Relaxed surfaces of NaClSe2Zr4Si4P2Cu2 (I4/mmm)

Miller indices refer to the conventional cell with roughly a = 3.6 Å, c = 44.2 Å. A slab's termination, or an adsorbate's site, needn't be the most stable one. Unless it was free, the lattice is the bulk crystal's, which may come from another functional.

A (001) slab (1 Cl, 2 Cu, 1 Na, 2 P, 2 Se, 4 Si and 4 Zr atoms), relaxed in r2SCAN+rVV10 with the first 9 atoms held:
16
Lattice="3.5822 0 0 0 3.5822 0 0 0 34.0135" pbc="T T F"
Zr 0 0 11.649
Si 1.791 0 13.803
Si 0 1.791 13.803
Zr 1.791 1.791 15.972
P 0 0 16.931
Cu 1.791 0 18.524
Cu 0 1.791 18.524
P 1.791 1.791 20.117
Zr 0 0 21.076
Cl 0 0 7.488
Na 1.791 1.791 7.462
Se 1.791 1.791 10.534
Si 1.791 0 23.245
Si 0 1.791 23.245
Zr 1.791 1.791 25.398
Se 0 0 26.538

A (116) slab (5 Cl, 10 Cu, 5 Na, 10 P, 10 Se, 20 Si and 20 Zr atoms), relaxed in r2SCAN+rVV10 with the first 28 atoms held:
80
Lattice="5.066 0 0 0 23.3212 0 0 0 27.2829" pbc="T T F"
Zr 2.533 5.534 11.613
P 0 6.44 11.925
Si 1.266 3.071 12.103
Si 3.799 3.071 12.103
Se 0 22.889 12.236
Zr 0 15.272 12.289
Zr 2.533 0.621 12.599
Se 2.533 16.325 12.653
Si 1.266 12.822 12.785
Si 3.799 12.822 12.785
P 2.533 9.453 12.963
Zr 0 10.359 13.276
Cu 1.266 7.534 13.641
Cu 3.799 7.534 13.641
Cl 0 19.194 13.641
Na 2.533 19.194 13.641
Zr 0 4.709 14.007
P 2.533 5.615 14.32
Si 1.266 2.245 14.498
Si 3.799 2.245 14.498
Se 2.533 22.064 14.63
Zr 2.533 14.446 14.684
Se 0 15.5 15.047
Zr 0 23.117 14.993
Si 1.266 11.997 15.18
Si 3.799 11.997 15.18
P 0 8.627 15.358
Zr 2.533 9.534 15.67
Se 2.533 17.518 7.433
Zr 0 16.672 7.74
Si 1.294 14.317 8.015
Si 3.772 14.317 8.015
P 2.533 10.989 8.155
Zr 0 11.857 8.577
Na 2.533 21.294 8.628
Cl 0 22.273 8.609
Cu 1.277 9.149 8.872
Cu 3.789 9.149 8.872
P 2.533 7.23 9.343
Zr 0 6.356 9.42
Si 1.254 3.861 9.732
Si 3.812 3.861 9.732
Se 2.533 0.57 9.926
Zr 2.533 16.047 9.91
Zr 0 1.4 10.213
Se 0 17.167 10.268
Si 1.253 13.614 10.366
Si 3.812 13.614 10.366
P 0 10.218 10.572
Cl 2.533 19.698 10.765
Zr 2.533 11.138 10.891
Na 0 20.193 11.112
Cu 1.292 8.326 11.248
Cu 3.774 8.326 11.248
Cu 1.292 6.742 16.035
Cu 3.774 6.742 16.035
Na 0 18.196 16.171
Zr 2.533 3.93 16.392
Cl 2.533 18.691 16.517
P 0 4.85 16.711
Si 1.253 1.454 16.917
Si 3.812 1.454 16.917
Se 0 21.222 17.015
Zr 0 13.667 17.07
Se 2.533 14.497 17.356
Zr 2.533 22.342 17.372
Si 1.254 11.207 17.551
Si 3.812 11.207 17.551
P 2.533 7.838 17.94
Zr 0 8.711 17.862
Cu 1.277 5.919 18.41
Cu 3.789 5.919 18.41
Zr 0 3.211 18.705
Cl 0 16.115 18.674
Na 2.533 17.095 18.655
P 2.533 4.079 19.128
Si 1.294 0.751 19.268
Si 3.772 0.751 19.268
Zr 0 21.717 19.543
Se 2.533 20.871 19.85

A (105) slab (4 Cl, 8 Cu, 4 Na, 8 P, 8 Se, 16 Si and 16 Zr atoms), relaxed in r2SCAN+rVV10 with the first 24 atoms held:
64
Lattice="3.5822 0 0 -1.7911 23.7978 0 0 0 28.0453" pbc="T T F"
Si 1.791 1.796 11.531
Cu 0 6.844 11.649
Si 1.791 11.892 11.766
Zr 0 3.805 12.348
Zr 0 22.924 12.38
Na 1.791 18.406 12.478
Zr 1.791 9.208 12.609
Zr 0 13.888 12.576
Si 0 1.122 13.191
Cu 1.791 6.17 13.308
Si 0 11.218 13.425
Se 1.791 21.217 13.62
P 0 7.646 13.908
Cl 0 17.732 14.138
P 1.791 4.02 14.368
Se 1.791 14.246 14.655
Si 1.791 0.448 14.85
Cu 0 5.496 14.967
Si 1.791 10.544 15.085
Zr 0 2.457 15.667
Zr 0 21.576 15.699
Na 1.791 17.058 15.797
Zr 1.791 7.86 15.928
Zr 0 12.539 15.895
Cl 0 23.01 7.023
P 1.791 6.894 7.743
Se 1.791 16.569 7.848
Si 1.791 3.074 8.245
Cu 0 8.08 8.418
Si 1.791 12.975 8.428
Na 1.791 19.281 8.843
Zr 0 5.178 9.018
Zr 1.791 0.44 9.063
Zr 0 15.179 9.168
Zr 1.791 10.484 9.414
Si 0 2.485 9.798
Cu 1.791 7.467 10.041
Si 0 12.529 10.049
Se 1.791 22.562 10.285
P 0 8.99 10.588
Cl 0 19.336 10.702
P 1.791 5.321 11.016
Se 1.791 15.558 11.28
Si 1.791 23.592 16.491
Cu 1.791 4.859 16.602
Si 0 9.851 16.688
Se 1.791 19.911 17.036
P 0 6.346 17.26
Cl 0 16.009 17.534
P 1.791 2.69 17.67
Se 1.791 12.855 18.085
Cu 0 4.198 18.214
Si 0 22.969 18.209
Si 1.791 9.109 18.443
Zr 0 1.211 18.852
Zr 0 11.069 19.045
Zr 0 20.361 19.132
Zr 1.791 6.438 19.265
Na 1.791 16.559 19.28
Cu 1.791 3.567 19.845
Si 1.791 22.528 19.836
Si 0 8.604 20.042
P 0 4.765 20.516
Se 1.791 19.021 20.535

A (118) slab (5 Cl, 10 Cu, 5 Na, 10 P, 10 Se, 20 Si and 20 Zr atoms), relaxed in r2SCAN+rVV10 with the first 30 atoms held:
80
Lattice="5.066 0 0 2.533 24.265 0 0 0 25.9389" pbc="T T F"
Si 1.266 2.026 10.714
Si 3.799 2.026 10.714
P 5.066 5.396 10.869
Zr 5.066 23.804 10.965
Cl 2.533 18.977 11.534
Na 5.066 18.977 11.534
Zr 5.066 14.149 12.103
P 2.533 8.292 12.199
Si 1.266 11.663 12.355
Si 3.799 11.663 12.355
Zr 5.066 9.163 12.6
Se 2.533 15.161 12.568
Cu 1.266 6.315 12.685
Cu 3.799 6.315 12.685
Zr 5.066 3.468 12.77
Se 5.066 21.734 12.801
Si 1.266 0.968 13.015
Si 3.799 0.968 13.015
P 2.533 4.339 13.17
Zr 2.533 22.747 13.267
Na 2.533 17.919 13.836
Cl 5.066 17.919 13.836
Zr 2.533 13.091 14.405
P 5.066 7.234 14.501
Si 1.266 10.605 14.656
Si 3.799 10.605 14.656
Zr 2.533 8.105 14.901
Se 5.066 14.104 14.87
Cu 1.266 5.258 14.986
Cu 3.799 5.258 14.986
Se 2.533 16.83 7.486
P 2.533 10.326 7.563
Si 3.785 13.7 7.778
Si 6.347 13.7 7.778
Zr 5.066 16.186 7.812
Cu 1.278 8.42 8.096
Cu 3.788 8.42 8.096
Zr 5.066 11.159 8.065
Se 5.066 23.901 8.23
Cl 5.066 18.997 8.319
Si 1.252 3.065 8.444
Si 3.814 3.065 8.444
Zr 5.066 5.58 8.371
P 2.533 6.46 8.377
Zr 5.066 0.602 8.741
Na 2.533 19.627 8.885
Zr 2.533 15.16 9.83
P 5.066 9.308 9.887
Si 3.811 12.705 10.022
Si 6.321 12.705 10.022
Zr 2.533 10.186 10.3
Cu 1.29 7.353 10.38
Cu 3.776 7.353 10.38
Se 5.066 16.235 10.39
Zr 2.533 4.547 10.469
Se 2.533 22.759 10.498
Se 2.533 20.64 15.027
Zr 2.533 2.444 15.07
Si 3.787 24.194 15.347
Si 6.345 24.194 15.347
P 5.066 3.309 15.48
Zr 5.066 21.74 15.548
Na 5.066 16.998 16.364
Zr 5.066 12.065 16.71
Si 1.252 9.574 16.94
Si 3.814 9.574 16.94
P 2.533 6.172 16.977
Zr 5.066 7.056 16.999
Se 2.533 12.853 17.05
Cl 2.533 17.334 17.053
Zr 5.066 1.482 17.306
Cu 1.276 4.217 17.275
Cu 3.79 4.217 17.275
Zr 2.533 20.806 17.595
Si 3.819 23.22 17.605
Si 6.313 23.22 17.605
P 2.533 2.311 17.805
Se 5.066 19.988 17.814
Na 2.533 15.155 18.629
Cl 5.066 14.146 18.669

A (112) slab (5 Cl, 10 Cu, 5 Na, 10 P, 10 Se, 20 Si and 20 Zr atoms), relaxed in r2SCAN+rVV10 with the first 28 atoms held:
80
Lattice="5.066 0 0 0 22.1934 0 0 0 27.2185" pbc="T T F"
Se 0 2.437 11.439
Zr 2.533 3.544 11.566
Si 1.266 15.209 11.632
Si 3.799 15.209 11.632
Zr 0 7.839 12.06
P 2.533 8.791 12.169
P 0 11.957 12.533
Zr 2.533 12.909 12.642
Si 1.266 5.539 13.07
Si 3.799 5.539 13.07
Zr 0 17.204 13.136
Se 2.533 18.311 13.263
Cu 1.266 10.229 13.609
Cu 3.799 10.229 13.609
Cl 0 21.326 13.609
Na 2.533 21.326 13.609
Se 2.533 2.148 13.956
Zr 0 3.255 14.083
Si 1.266 14.919 14.148
Si 3.799 14.919 14.148
Zr 2.533 7.55 14.576
P 0 8.502 14.686
P 2.533 11.668 15.049
Zr 0 12.62 15.159
Si 1.266 5.25 15.587
Si 3.799 5.25 15.587
Zr 2.533 16.915 15.652
Se 0 18.022 15.779
P 0 12.523 7.493
Zr 2.533 13.313 7.819
Se 2.533 18.475 7.872
Cl 0 0.999 8.042
Si 1.265 6.107 8.16
Si 3.801 6.107 8.16
Na 2.533 0.048 8.267
Zr 0 17.678 8.339
Cu 1.259 10.844 8.571
Cu 3.807 10.844 8.571
Se 2.533 2.881 8.989
Zr 0 3.78 9.069
Si 1.272 15.448 9.108
Si 3.794 15.448 9.108
P 0 9.115 9.47
Zr 2.533 8.146 9.584
P 2.533 12.194 10.059
Zr 0 13.163 10.18
Si 1.27 5.839 10.555
Si 3.796 5.839 10.555
Zr 2.533 17.479 10.627
Se 0 18.62 10.735
Cl 2.533 21.144 10.708
Na 0 21.773 10.912
Cu 1.243 10.478 11.1
Cu 3.823 10.478 11.1
Cu 1.243 9.981 16.119
Cu 3.823 9.981 16.119
Na 0 20.88 16.306
Se 0 1.839 16.484
Cl 2.533 21.508 16.51
Zr 2.533 2.98 16.591
Si 1.27 14.62 16.663
Si 3.796 14.62 16.663
Zr 0 7.296 17.039
P 2.533 8.265 17.16
Zr 2.533 12.313 17.634
P 0 11.344 17.749
Si 1.272 5.011 18.11
Si 3.794 5.011 18.11
Zr 0 16.679 18.149
Se 2.533 17.578 18.229
Cu 1.259 9.615 18.647
Cu 3.807 9.615 18.647
Zr 0 2.781 18.88
Na 2.533 20.411 18.951
Si 1.265 14.352 19.059
Si 3.801 14.352 19.059
Cl 0 19.46 19.176
Se 2.533 1.984 19.347
Zr 2.533 7.146 19.399
P 0 7.936 19.726

A (112) slab (7 Cl, 14 Cu, 7 Na, 14 P, 14 Se, 28 Si and 28 Zr atoms), relaxed in r2SCAN+rVV10 with the first 28 atoms held:
112
Lattice="5.066 0 0 0 22.1934 0 0 0 32.2514" pbc="T T F"
Se 2.533 2.148 13.956
Zr 0 3.255 14.083
Si 1.266 14.919 14.148
Si 3.799 14.919 14.148
Zr 2.533 7.55 14.576
P 0 8.502 14.686
P 2.533 11.668 15.049
Zr 0 12.62 15.159
Si 1.266 5.25 15.587
Si 3.799 5.25 15.587
Zr 2.533 16.915 15.652
Se 0 18.022 15.779
Cu 1.266 9.94 16.126
Cu 3.799 9.94 16.126
Na 0 21.037 16.126
Cl 2.533 21.037 16.126
Se 0 1.859 16.472
Zr 2.533 2.966 16.599
Si 1.266 14.63 16.664
Si 3.799 14.63 16.664
Zr 0 7.261 17.093
P 2.533 8.213 17.202
P 0 11.379 17.566
Zr 2.533 12.331 17.675
Si 1.266 4.961 18.103
Si 3.799 4.961 18.103
Zr 0 16.626 18.169
Se 2.533 17.733 18.296
P 0 12.506 7.506
Zr 2.533 13.293 7.835
Se 2.533 18.426 7.856
Cl 0 1.005 8.034
Na 2.533 0.071 8.175
Si 1.262 6.101 8.168
Si 3.804 6.101 8.168
Zr 0 17.64 8.337
Cu 1.258 10.827 8.581
Cu 3.808 10.827 8.581
Se 2.533 2.88 9.006
Zr 0 3.783 9.101
Si 1.271 15.415 9.121
Si 3.795 15.415 9.121
P 0 9.097 9.467
Zr 2.533 8.139 9.587
P 2.533 12.162 10.07
Zr 0 13.135 10.202
Si 1.271 5.84 10.566
Si 3.795 5.84 10.566
Zr 2.533 17.447 10.629
Cl 2.533 21.106 10.567
Se 0 18.6 10.726
Na 0 21.812 10.742
Cu 1.242 10.466 11.114
Cu 3.824 10.466 11.114
Se 0 2.454 11.482
Zr 2.533 3.544 11.577
Si 1.263 15.18 11.631
Si 3.803 15.18 11.631
Zr 0 7.85 12.05
P 2.533 8.773 12.172
P 0 11.942 12.565
Zr 2.533 12.875 12.685
Si 1.256 5.55 13.094
Si 3.81 5.55 13.094
Zr 0 17.193 13.145
Se 2.533 18.299 13.254
Na 2.533 21.293 13.423
Cl 0 21.425 13.407
Cu 1.268 10.22 13.622
Cu 3.798 10.22 13.622
Cu 1.268 9.66 18.63
Cu 3.798 9.66 18.63
Cl 0 20.649 18.845
Na 2.533 20.782 18.829
Se 2.533 1.582 18.997
Zr 0 2.688 19.107
Si 1.256 14.331 19.157
Si 3.81 14.331 19.157
Zr 2.533 7.005 19.567
P 0 7.939 19.686
P 2.533 11.107 20.08
Zr 0 12.03 20.201
Si 1.263 4.701 20.62
Si 3.803 4.701 20.62
Zr 2.533 16.337 20.674
Se 0 17.427 20.769
Cu 1.242 9.415 21.137
Cu 3.824 9.415 21.137
Se 0 1.28 21.525
Na 0 20.262 21.509
Zr 2.533 2.433 21.622
Si 1.271 14.04 21.685
Si 3.795 14.04 21.685
Cl 2.533 20.968 21.684
Zr 0 6.745 22.049
P 2.533 7.719 22.181
Zr 2.533 11.741 22.664
P 0 10.784 22.784
Si 1.271 4.465 23.13
Si 3.795 4.465 23.13
Zr 0 16.097 23.15
Se 2.533 17 23.245
Cu 1.258 9.054 23.67
Cu 3.808 9.054 23.67
Zr 0 2.24 23.914
Si 1.262 13.78 24.084
Si 3.804 13.78 24.084
Na 2.533 19.81 24.077
Cl 0 18.876 24.217
Se 2.533 1.454 24.395
Zr 2.533 6.588 24.416
P 0 7.375 24.745

A (118) slab (5 Cl, 10 Cu, 5 Na, 10 P, 10 Se, 20 Si and 20 Zr atoms), relaxed in r2SCAN+rVV10 with the first 30 atoms held:
80
Lattice="5.066 0 0 2.533 24.265 0 0 0 26.4228" pbc="T T F"
Zr 5.066 16.264 11.522
P 2.533 10.407 11.618
Si 3.799 13.778 11.773
Si 6.332 13.778 11.773
Zr 5.066 11.278 12.018
Se 2.533 17.277 11.987
Cu 1.266 8.431 12.103
Cu 3.799 8.431 12.103
Zr 5.066 5.583 12.188
Se 5.066 23.85 12.22
Si 1.266 3.083 12.434
Si 3.799 3.083 12.434
P 2.533 6.454 12.589
Zr 5.066 0.597 12.685
Na 2.533 20.034 13.254
Cl 5.066 20.034 13.254
Zr 2.533 15.207 13.823
P 5.066 9.35 13.919
Si 3.799 12.72 14.074
Si 6.332 12.72 14.074
Zr 2.533 10.221 14.32
Se 5.066 16.219 14.288
Cu 1.266 7.373 14.405
Cu 3.799 7.373 14.405
Zr 2.533 4.525 14.49
Se 2.533 22.792 14.521
Si 1.266 2.026 14.735
Si 3.799 2.026 14.735
P 5.066 5.396 14.89
Zr 5.066 23.804 14.986
Se 2.533 1.865 7.601
P 2.533 8.514 7.681
Cu 1.28 10.41 7.7
Cu 3.785 10.41 7.7
Zr 5.066 7.656 7.795
Si 1.26 5.201 7.853
Si 3.806 5.201 7.853
Zr 5.066 2.736 8.154
Na 2.533 22.256 8.398
Cl 5.066 22.459 8.492
P 5.066 11.593 9.141
Se 5.066 17.896 9.116
Zr 2.533 17.212 9.428
Si 3.817 14.774 9.492
Si 6.315 14.774 9.492
Zr 2.533 12.299 9.78
Se 5.066 0.652 9.927
Zr 2.533 6.666 9.925
Cu 1.262 9.458 9.874
Cu 3.804 9.458 9.874
Si 1.261 4.166 10.123
Si 3.805 4.166 10.123
Cl 2.533 20.116 10.14
Zr 2.533 1.644 10.34
P 5.066 7.49 10.312
Na 5.066 20.791 10.579
Na 5.066 19.278 15.933
P 2.533 8.273 16.155
Zr 5.066 14.161 16.168
Si 1.276 11.638 16.38
Si 3.79 11.638 16.38
Cl 2.533 19.96 16.363
Zr 5.066 9.123 16.582
Se 2.533 15.157 16.581
Zr 5.066 3.541 16.709
Cu 1.264 6.246 16.808
Cu 3.802 6.246 16.808
Si 1.286 1.042 17.004
Si 3.78 1.042 17.004
Zr 2.533 22.866 17.082
P 2.533 4.291 17.219
Se 5.066 22.173 17.384
Cl 5.066 17.653 18.046
Na 2.533 17.812 18.111
Zr 2.533 13.058 18.356
P 5.066 7.277 18.546
Zr 2.533 8.099 18.639
Si 1.28 10.604 18.642
Si 3.785 10.604 18.642
Se 5.066 13.953 18.897

A (114) slab (5 Cl, 10 Cu, 5 Na, 10 P, 10 Se, 20 Si and 20 Zr atoms), relaxed in r2SCAN+rVV10 with the first 29 atoms held:
80
Lattice="5.066 0 0 2.533 22.6229 0 0 0 27.1661" pbc="T T F"
Zr 5.066 17.445 11.508
Se 2.533 18.531 11.758
Zr 2.533 7.69 11.866
P 5.066 8.624 12.081
Si 3.799 15.062 12.26
Si 6.332 15.062 12.26
Na 2.533 21.489 12.437
Cl 5.066 21.489 12.437
Si 1.266 5.292 12.614
Si 3.799 5.292 12.614
P 2.533 11.73 12.794
Zr 5.066 12.664 13.009
Se 5.066 1.823 13.117
Zr 2.533 2.909 13.366
Cu 1.266 9.893 13.672
Cu 3.799 9.893 13.672
Zr 2.533 16.878 13.977
Se 5.066 17.963 14.226
Zr 5.066 7.123 14.335
P 2.533 8.057 14.549
Si 3.799 14.494 14.729
Si 6.332 14.494 14.729
Cl 2.533 20.921 14.906
Na 5.066 20.921 14.906
Si 1.266 4.725 15.083
Si 3.799 4.725 15.083
P 5.066 11.163 15.263
Zr 2.533 12.097 15.477
Se 2.533 1.256 15.586
Cl 2.533 1.207 7.2
Na 5.066 0.436 7.289
Si 1.272 6.397 7.805
Si 3.794 6.397 7.805
P 2.533 12.87 7.851
Se 5.066 3.107 8.262
Zr 5.066 13.621 8.265
Zr 2.533 3.99 8.479
Cu 1.275 11.075 8.734
Cu 3.791 11.075 8.734
Se 5.066 18.688 8.863
Cl 2.533 21.194 9.242
Zr 2.533 17.98 9.263
Zr 5.066 8.268 9.439
P 2.533 9.251 9.435
Na 5.066 21.968 9.707
Si 3.796 15.616 9.77
Si 6.336 15.616 9.77
Si 1.266 5.86 10.156
Si 3.8 5.86 10.156
P 5.066 12.25 10.361
Zr 2.533 13.205 10.587
Se 2.533 2.346 10.683
Zr 5.066 3.456 10.902
Cu 1.289 10.424 11.204
Cu 3.777 10.424 11.204
Zr 5.066 2.38 15.844
Cu 1.288 9.36 16.137
Cu 3.778 9.36 16.137
Zr 5.066 16.332 16.468
Se 2.533 17.449 16.694
Zr 2.533 6.586 16.757
P 5.066 7.535 16.984
Si 3.8 13.916 17.184
Si 6.332 13.916 17.184
Si 1.276 4.18 17.574
Si 3.79 4.18 17.574
Na 2.533 20.791 17.652
P 2.533 10.528 17.911
Zr 5.066 11.489 17.898
Zr 2.533 1.764 18.085
Cl 5.066 21.54 18.115
Se 5.066 1.196 18.541
Cu 1.274 8.708 18.611
Cu 3.792 8.708 18.611
Zr 2.533 15.718 18.834
Zr 5.066 6.168 19.085
Se 5.066 16.797 19.137
P 2.533 6.915 19.493
Si 3.797 13.342 19.526
Si 6.335 13.342 19.526
